Relaxed crystal structures

Ba5Ta4O15 (P-3m1), relaxed in LDA:
{"group": "P-3m1", "cell": {"a": 5.712, "c": 11.631}, "sites": [["Ba", "1a", 0, 0, 0], ["Ba", "2d", "1/3", "2/3", 0.2134], ["Ba", "2d", "1/3", "2/3", 0.5675], ["Ta", "2c", 0, 0, 0.315], ["Ta", "2d", "1/3", "2/3", 0.8958], ["O", "3e", 0.5, 0, 0], ["O", "6i", 0.1656, 0.8344, 0.3881], ["O", "6i", 0.1672, 0.8328, 0.808]]}
